Relaxed structures from a DFT study of these cases:
- the reaction O-[C3H9Si]* + Hf(NMe2)4 → O-Hf(NMe2)3* + [C3H9Si]NMe2 (Hf(NMe2)4 = tetrakis(dimethylamido)hafnium) at a full inhibitor layer of (dimethylamino)trimethylsilane (bound by SiMe3(NMe2) + H* → SiC3H9* + C2H7N; 2.5 per nm²) on amorphous HfO2 with 6.7 OH per nm²
- the reaction O-H* + Hf(NMe2)4 → O-Hf(NMe2)3* + HNMe2 (Hf(NMe2)4 = tetrakis(dimethylamido)hafnium) at a full inhibitor layer of (dimethylamino)trimethylsilane (bound by SiMe3(NMe2) + H* → SiC3H9* + C2H7N; 2.5 per nm²) on amorphous HfO2 with 6.7 OH per nm²
- tetrakis(dimethylamido)hafnium adsorbed on a full inhibitor layer of (dimethylamino)trimethylsilane (bound by SiMe3(NMe2) + H* → SiC3H9* + C2H7N; 2.5 per nm²), less one molecule per cell, on amorphous HfO2 with 6.7 OH per nm²
- the reaction O-H* + Hf(NMe2)4 → O-Hf(NMe2)3* + HNMe2 (Hf(NMe2)4 = tetrakis(dimethylamido)hafnium) at a full inhibitor layer of (dimethylamino)trimethylsilane (bound by SiMe3(NMe2) + H* → SiC3H9* + C2H7N; 2.5 per nm²), less one molecule per cell, on amorphous HfO2 with 6.7 OH per nm²
- the reaction Hf(NMe2)4 → HfC8H24N4(H)* (in which the surface's O-H bond parts, with what it took from the surface in brackets; Hf(NMe2)4 = tetrakis(dimethylamido)hafnium) at a full inhibitor layer of (dimethylamino)trimethylsilane (bound by SiMe3(NMe2) + H* → SiC3H9* + C2H7N; 2.5 per nm²) on amorphous HfO2 with 6.7 OH per nm²
- tetrakis(dimethylamido)hafnium adsorbed on a full inhibitor layer of (dimethylamino)trimethylsilane (bound by SiMe3(NMe2) + H* → SiC3H9* + C2H7N; 2.5 per nm²) on amorphous HfO2 with 6.7 OH per nm²
- the reaction O-[C3H9Si]* + Hf(NMe2)4 → O-Hf(NMe2)3* + [C3H9Si]NMe2 (Hf(NMe2)4 = tetrakis(dimethylamido)hafnium) at a full inhibitor layer of (dimethylamino)trimethylsilane (bound by SiMe3(NMe2) + H* → SiC3H9* + C2H7N; 2.5 per nm²), less one molecule per cell, on amorphous HfO2 with 6.7 OH per nm²
- the reaction Hf(NMe2)4 → HfC8H24N4(H)* (in which the surface's O-H bond parts, with what it took from the surface in brackets; Hf(NMe2)4 = tetrakis(dimethylamido)hafnium) at a full inhibitor layer of (dimethylamino)trimethylsilane (bound by SiMe3(NMe2) + H* → SiC3H9* + C2H7N; 2.5 per nm²), less one molecule per cell, on amorphous HfO2 with 6.7 OH per nm²

They can include metastable forms and reference structures, such as a clean host or a free molecule. Learned potentials proposed many of the starting structures, and made any amorphous part.

A slab (C14H54Hf29N4O63Si2), relaxed in r2SCAN+rVV10 with the first 49 atoms held:
166
Lattice="11.0452 0 0 -0.3012 10.8186 0 0 0 32.5" pbc="T T F"
H 3.936 6.808 6
O 4.147 7.473 6.655
H 0.503 1.544 7.021
H 2.618 3.776 7.005
O 1.034 0.885 7.479
O 1.971 3.436 7.627
H 6.892 8.544 7.691
O 1.544 9.102 7.869
O 9.528 8.735 8.066
Hf 3.057 7.979 8.209
H 4.377 10.627 8.22
O 2.018 6.307 8.3
O 4.565 9.685 8.312
O 6.901 8.257 8.61
Hf -0.088 9.996 8.559
O 10.165 4.413 8.75
Hf 2.333 1.742 8.914
O 4.261 1.958 8.916
Hf 1.026 4.792 8.981
H 6.879 6.044 8.958
O 9.872 0.572 9.287
O 6.962 5.309 9.578
O 7.571 2.533 9.751
Hf 8.725 8.243 9.782
O 1.72 0.124 9.932
Hf 5.617 9.168 10.042
O 1.548 3.061 10.13
Hf 8.717 4.309 10.109
O 3.958 7.954 10.117
Hf 5.618 2.347 10.356
O 9.403 6.454 10.389
O 10.53 9.066 10.431
O 5.564 0.263 10.567
Hf 8.797 1.012 10.78
O 7.66 9.826 10.836
O 0.983 5.385 10.872
O 5.046 4.194 10.951
O 6.887 7.56 10.973
O 9.74 2.813 11.216
Hf 6.206 5.764 11.69
O 1.466 8.172 11.661
Hf 0.733 10.249 11.7
Hf -0.152 6.857 11.828
Hf 0.517 3.438 11.92
O 7.726 4.499 11.956
O 4.279 2.079 12.061
O 6.846 1.814 12.203
Hf 3.387 7.977 12.179
O 5.192 9.052 12.168
O 9.974 0.173 12.259
O 1.005 1.492 12.353
O 4.183 6.127 12.356
Hf 5.152 0.301 12.645
O 10.285 5.045 12.593
O 2.788 10.186 12.56
Hf 7.389 8.709 12.736
Hf 4.042 3.945 12.829
O 9.409 8.102 12.799
O 2.069 4.027 13.138
O 6.752 6.9 13.461
O 6.714 10.475 13.47
Hf 7.489 3.154 13.586
O 5.812 4.323 13.615
O 0.456 9.909 13.737
O 0.381 6.883 13.925
Hf 10.796 1.067 13.993
O -0.053 3.164 14.202
O 8.874 1.754 14.273
O 3.007 8.1 14.251
O 4.484 0.062 14.541
Hf 10.232 5.17 14.576
O 3.858 2.768 14.804
O 8.286 4.724 14.819
Hf 10.162 8.613 14.757
O 7.936 8.775 14.844
Hf 2.281 10.093 14.755
O 6.568 1.919 15.045
H 5.762 4.924 14.953
Hf 7.896 0.168 15.13
O 1.556 1.224 15.091
Hf 1.877 3.339 15.097
O 3.218 5.175 15.166
Hf 7.43 6.72 15.346
Hf 1.917 6.8 15.384
O 9.617 10.533 15.401
O 9.461 6.856 15.64
O 0.746 5.049 15.813
O 5.849 5.385 15.873
O 0.993 8.617 15.884
Hf 4.879 1.503 16.001
O 6.531 0.016 16.711
O 3.123 10.786 16.708
Hf 4.213 4.762 16.928
O 6.64 7.667 16.965
H 6.056 9.913 16.965
H 10.439 2.817 17.094
H 8.155 3.246 17.208
O 2.434 3.435 17.168
O 2.898 6.525 17.231
H 0.13 1.223 17.283
H 2.77 0.136 17.392
O 5.009 2.951 17.405
H 5.962 7.161 17.431
H 7.653 4.907 17.495
C 10.973 2.168 17.794
C 8.037 4.012 17.981
H 2.985 7.14 17.959
Si 1.51 2.927 18.425
H 9.002 4.24 18.436
H 6.238 3.253 18.462
H 8.309 7.564 18.478
H 10.295 1.957 18.626
O 5.019 5.618 18.643
H 3.457 9.026 18.709
H 9.731 6.597 18.891
H 6.552 8.756 18.915
N 7.078 3.581 19.013
H 0.609 5.159 18.957
H 7.869 1.617 19.059
H 1.944 0.601 19.211
H 3.447 1.546 19.199
C 8.882 7.156 19.309
C 2.379 1.583 19.424
H 6.077 10.381 19.375
C 1.184 4.413 19.512
H 3.021 7.569 19.643
C 7.594 2.422 19.75
C 3.311 8.618 19.714
H 2.126 4.886 19.806
C 6.317 9.389 19.774
H 9.303 7.99 19.892
Hf 6.233 5.407 20.108
N 8.052 6.306 20.139
H 4.14 3.637 20.239
H 2.47 9.151 20.164
H 8.478 2.704 20.327
H 6.832 2.054 20.437
H 0.643 4.148 20.425
H 7.217 9.489 20.384
H 2.265 1.748 20.5
Si 4.856 8.807 20.742
H 9.704 5.185 20.844
H 4.679 2.29 21.238
C 4.479 3.373 21.245
C 8.823 5.723 21.22
H 3.284 6.305 21.34
N 5.208 7.195 21.505
H 4.453 0.143 21.625
N 5.656 4.13 21.622
H 8.228 4.994 21.79
H 3.633 3.538 21.935
H 9.178 6.478 21.94
C 3.973 6.642 22.113
C 4.526 10.05 22.105
H 7.095 7.862 22.195
C 6.203 7.375 22.587
H 4.233 5.784 22.731
H 3.463 7.386 22.74
H 5.428 10.321 22.658
H 3.764 9.735 22.822
H 6.368 2.6 22.891
C 6.137 3.678 22.902
H 6.488 6.402 22.994
H 7.043 4.205 23.209
H 5.793 7.973 23.41
H 5.387 3.826 23.697

A slab (C9H39Hf29N3O63Si), relaxed in r2SCAN+rVV10 with the first 49 atoms held:
144
Lattice="11.0452 0 0 -0.3012 10.8186 0 0 0 32.5" pbc="T T F"
H 3.936 6.808 6
O 4.147 7.473 6.655
H 0.503 1.544 7.021
H 2.618 3.776 7.005
O 1.034 0.885 7.479
O 1.971 3.436 7.627
H 6.892 8.544 7.691
O 1.544 9.102 7.869
O 9.528 8.735 8.066
Hf 3.057 7.979 8.209
H 4.377 10.627 8.22
O 2.018 6.307 8.3
O 4.565 9.685 8.312
O 6.901 8.257 8.61
Hf -0.088 9.996 8.559
O 10.165 4.413 8.75
Hf 2.333 1.742 8.914
O 4.261 1.958 8.916
Hf 1.026 4.792 8.981
H 6.879 6.044 8.958
O 9.872 0.572 9.287
O 6.962 5.309 9.578
O 7.571 2.533 9.751
Hf 8.725 8.243 9.782
O 1.72 0.124 9.932
Hf 5.617 9.168 10.042
O 1.548 3.061 10.13
Hf 8.717 4.309 10.109
O 3.958 7.954 10.117
Hf 5.618 2.347 10.356
O 9.403 6.454 10.389
O 10.53 9.066 10.431
O 5.564 0.263 10.567
Hf 8.797 1.012 10.78
O 7.66 9.826 10.836
O 0.983 5.385 10.872
O 5.046 4.194 10.951
O 6.887 7.56 10.973
O 9.74 2.813 11.216
Hf 6.206 5.764 11.69
O 1.466 8.172 11.661
Hf 0.733 10.249 11.7
Hf -0.152 6.857 11.828
Hf 0.517 3.438 11.92
O 7.726 4.499 11.956
O 4.279 2.079 12.061
O 6.846 1.814 12.203
Hf 3.387 7.977 12.179
O 5.192 9.052 12.168
O 9.961 0.174 12.265
O 0.992 1.488 12.345
O 4.18 6.121 12.349
Hf 5.161 0.3 12.633
O 10.29 5.043 12.599
O 2.788 10.186 12.553
Hf 7.387 8.704 12.739
Hf 4.047 3.959 12.824
O 9.409 8.101 12.791
O 2.08 3.977 13.147
O 6.749 6.899 13.471
O 6.705 10.47 13.478
Hf 7.491 3.149 13.59
O 5.813 4.311 13.617
O 0.447 9.911 13.731
O 0.379 6.882 13.925
Hf 10.789 1.068 13.992
O -0.059 3.161 14.209
O 2.998 8.108 14.243
O 8.866 1.748 14.28
O 4.469 0.072 14.532
Hf 10.229 5.163 14.583
O 8.287 4.714 14.819
Hf 10.15 8.614 14.751
O 7.945 8.778 14.835
Hf 2.256 10.087 14.752
O 3.892 2.817 14.916
O 6.552 1.895 15.04
H 5.797 4.898 14.964
Hf 7.902 0.152 15.138
O 1.57 1.235 15.064
Hf 1.87 3.34 15.11
O 3.205 5.225 15.104
Hf 7.432 6.717 15.37
Hf 1.901 6.82 15.379
O 9.622 10.534 15.399
O 9.467 6.852 15.63
O 0.752 5.039 15.818
O 5.873 5.355 15.885
O 0.986 8.64 15.87
Hf 4.877 1.428 15.98
O 3.101 10.762 16.695
O 6.22 10.806 16.702
Hf 4.176 4.798 16.869
O 6.683 7.7 16.954
H 6.086 9.891 17.006
H 10.632 2.427 17.234
H 8.029 3.175 17.23
O 2.506 3.456 17.168
O 2.929 6.56 17.193
H 2.781 0.029 17.422
H 0.572 1.003 17.522
O 5.1 2.914 17.461
H 6.115 7.233 17.579
H 7.916 4.86 17.725
C 0.227 1.936 17.975
H 3.025 7.051 18.011
H 5.852 3.035 18.095
C 8.147 3.851 18.091
H 9.201 3.85 18.394
Si 1.635 3.039 18.515
H 0.384 5.161 18.604
O 4.855 5.526 18.616
H 10.633 1.683 18.826
H 7.53 1.406 19.017
H 9.217 7.263 19.091
N 7.264 3.5 19.198
H 3.096 1.168 19.3
C 0.998 4.598 19.312
H 7.168 8.679 19.389
H 1.827 5.246 19.611
C 2.749 2.122 19.703
C 7.586 2.205 19.771
H 3.64 2.71 19.938
Hf 6.209 5.114 19.923
H 9.287 5.714 19.945
C 8.891 6.731 19.999
N 7.451 6.715 20.123
H 8.602 2.189 20.19
H 0.403 4.386 20.205
H 5.807 8.017 20.306
C 6.902 8.05 20.251
H 2.227 1.917 20.641
H 6.884 1.964 20.572
H 9.367 7.224 20.861
H 7.259 8.551 21.163
H 3.317 4.695 21.367
N 5.381 4.613 21.712
C 4.02 4.527 22.184
H 7.367 4.547 22.415
H 3.801 3.538 22.614
C 6.341 4.439 22.786
H 3.815 5.273 22.967
H 6.263 3.441 23.242
H 6.205 5.183 23.585
